Relaxed surfaces of Si2Ti (Cmmm)

Miller indices refer to the conventional cell with roughly a = 3.6 Å, b = 13.5 Å, c = 3.5 Å. A slab's termination, or an adsorbate's site, needn't be the most stable one. Unless it was free, the lattice is the bulk crystal's, which may come from another functional.

A (010) slab (8 Si and 4 Ti atoms), relaxed in r2SCAN with the first 4 atoms held:
12
Lattice="3.49 0 0 0 3.5285 0 0 0 26.7774" pbc="T T F"
Si 0 0 11.7
Ti 1.745 1.764 12.325
Si 1.745 0 14.452
Si 0 1.764 14.452
Si 0 0 7.408
Si 1.745 1.764 7.476
Ti 1.745 0 9.56
Si 0 1.764 10.047
Ti 1.745 1.764 16.548
Si 0 0 17.285
Si 0 1.764 19.064
Ti 1.745 0 19.2

A (151) slab (24 Si and 12 Ti atoms), relaxed in r2SCAN:
36
Lattice="4.9629 0 0 -1.3088 9.4299 0 0 0 25.7962" pbc="T T F"
Si 0.037 4.405 7.985
Si 1.299 6.603 8.131
Si 3.751 6.588 8.147
Ti 2.519 4.312 8.229
Ti 0.05 8.671 8.774
Si 2.544 9.189 8.785
Si 2.479 1.675 8.903
Ti 0.05 2.236 9.581
Si 1.248 4.604 10.322
Si 3.785 4.614 10.327
Ti 2.504 6.971 10.572
Si 0.018 7.419 10.942
Si 0.045 0.005 10.951
Ti 2.54 0.517 11.369
Si 1.289 2.874 11.992
Si 3.779 2.877 11.984
Ti 0.026 5.331 12.489
Si 2.502 5.772 12.873
Si 1.261 7.827 12.923
Ti 3.737 8.268 13.307
Si 1.293 1.292 13.812
Si 3.783 1.295 13.804
Ti 2.532 3.652 14.427
Si 0.064 4.164 14.846
Si 3.745 6.18 14.854
Ti 1.259 6.628 15.225
Si -0.022 8.985 15.469
Si 2.515 8.995 15.474
Ti 0.059 1.933 16.215
Si 2.593 2.494 16.893
Si 1.219 4.41 17.012
Ti 3.713 4.928 17.022
Si 0.012 7.011 17.649
Ti 1.244 9.287 17.568
Si 2.464 6.996 17.665
Si -1.237 9.194 17.811

A (061) slab (48 Si and 24 Ti atoms), relaxed in r2SCAN:
72
Lattice="7.0571 0 0 1.7643 12.6517 0 0 0 26.4551" pbc="T T F"
Si 7.057 0.361 7.518
Si 1.768 4.827 7.62
Si 5.293 4.811 7.607
Ti 7.06 2.912 8.2
Ti 3.53 3.014 8.281
Si 3.446 11.587 8.455
Si 7.142 11.586 8.455
Ti 1.755 7.359 8.924
Si 3.542 5.545 8.964
Si 7.046 5.511 8.975
Ti 5.306 7.421 8.962
Si 5.295 10.047 8.963
Si 1.765 10.005 9.185
Si 1.766 1.503 9.321
Si 5.293 1.51 9.328
Ti 5.295 12.475 10.126
Ti 1.764 12.505 10.26
Si 3.511 8.48 10.371
Si 7.078 8.491 10.379
Ti 5.295 4.345 10.519
Ti 1.765 4.367 10.512
Si 3.526 2.457 10.809
Si 7.062 2.474 10.801
Si 1.773 6.934 11.396
Si 5.285 6.912 11.401
Si 3.536 11.324 11.568
Si 7.051 11.321 11.567
Ti 5.287 9.523 12.011
Ti 1.773 9.535 12.064
Si 3.53 5.414 12.306
Si 7.057 5.413 12.286
Ti 1.765 1.394 12.402
Ti 5.293 1.395 12.398
Si 1.769 12.207 12.93
Si 5.29 12.224 12.895
Si 1.76 3.988 13.225
Si 5.298 3.986 13.23
Si 7.052 8.418 13.526
Si 3.532 8.402 13.56
Si 3.528 2.56 14.149
Ti 1.764 6.579 14.057
Ti 5.292 6.58 14.053
Si 7.057 2.56 14.169
Ti 3.535 11.103 14.444
Ti 7.049 11.091 14.391
Si 1.771 9.305 14.889
Si 5.285 9.302 14.887
Si 5.284 1.04 15.059
Si 1.772 1.062 15.054
Si 3.531 5.517 15.646
Si 7.052 5.5 15.654
Ti 1.762 3.629 15.936
Ti 5.292 3.607 15.943
Si 1.744 12.135 16.076
Si 5.31 12.145 16.084
Ti 7.057 8.12 16.195
Ti 3.526 8.151 16.329
Si 1.764 6.464 17.128
Si 5.291 6.471 17.134
Si 7.056 10.621 17.27
Ti 1.751 0.553 17.493
Ti 5.302 0.615 17.532
Si 3.515 2.429 17.491
Si 7.068 2.463 17.48
Si 3.526 10.579 17.493
Si 1.679 9.039 18
Si 5.375 9.038 18
Ti 3.527 4.96 18.174
Ti 7.054 5.062 18.255
Si 5.29 3.147 18.835
Si 1.764 3.163 18.848
Si 7.057 7.612 18.937

A (010) slab (32 Si and 16 Ti atoms), relaxed in r2SCAN:
48
Lattice="4.9629 0 0 0.1089 9.9253 0 0 0 28.9045" pbc="T T F"
Si 4.922 0.074 7.629
Si 2.553 2.413 7.625
Si 2.549 0.05 7.661
Si 4.926 2.436 7.656
Ti 1.269 3.671 9.546
Ti 1.35 8.735 9.547
Si 3.743 3.733 9.698
Ti 3.79 6.204 9.654
Si 3.839 8.674 9.705
Ti 3.737 1.241 9.756
Si 1.309 6.202 10.037
Si 1.256 1.241 10.173
Si 4.963 4.91 11.592
Si 2.616 7.495 11.592
Si 2.55 2.564 11.659
Si 5.035 9.842 11.659
Ti 2.498 4.998 12.35
Ti 2.458 0.017 12.384
Ti 0.054 2.464 12.383
Ti 0.117 7.409 12.35
Si 1.306 6.198 14.449
Si 1.333 8.675 14.437
Si 3.817 8.68 14.441
Si 1.255 1.245 14.463
Si 3.739 1.25 14.468
Si 1.287 3.728 14.453
Si 3.766 3.727 14.456
Si 3.785 6.197 14.451
Ti 5.018 7.462 16.522
Ti 2.613 9.908 16.52
Ti 4.955 2.516 16.554
Ti 2.574 4.927 16.555
Si 0.037 0.083 17.245
Si 2.522 7.361 17.245
Si 2.456 2.431 17.312
Si 0.109 5.015 17.312
Si 3.816 8.685 18.732
Si 3.763 3.723 18.868
Ti 1.335 8.684 19.149
Si 1.233 1.251 19.2
Ti 1.281 3.722 19.25
Si 1.329 6.192 19.207
Ti 3.721 1.191 19.357
Ti 3.803 6.254 19.359
Si 0.146 7.489 21.249
Si 2.523 9.875 21.244
Si 2.519 7.513 21.28
Si 0.149 9.852 21.276
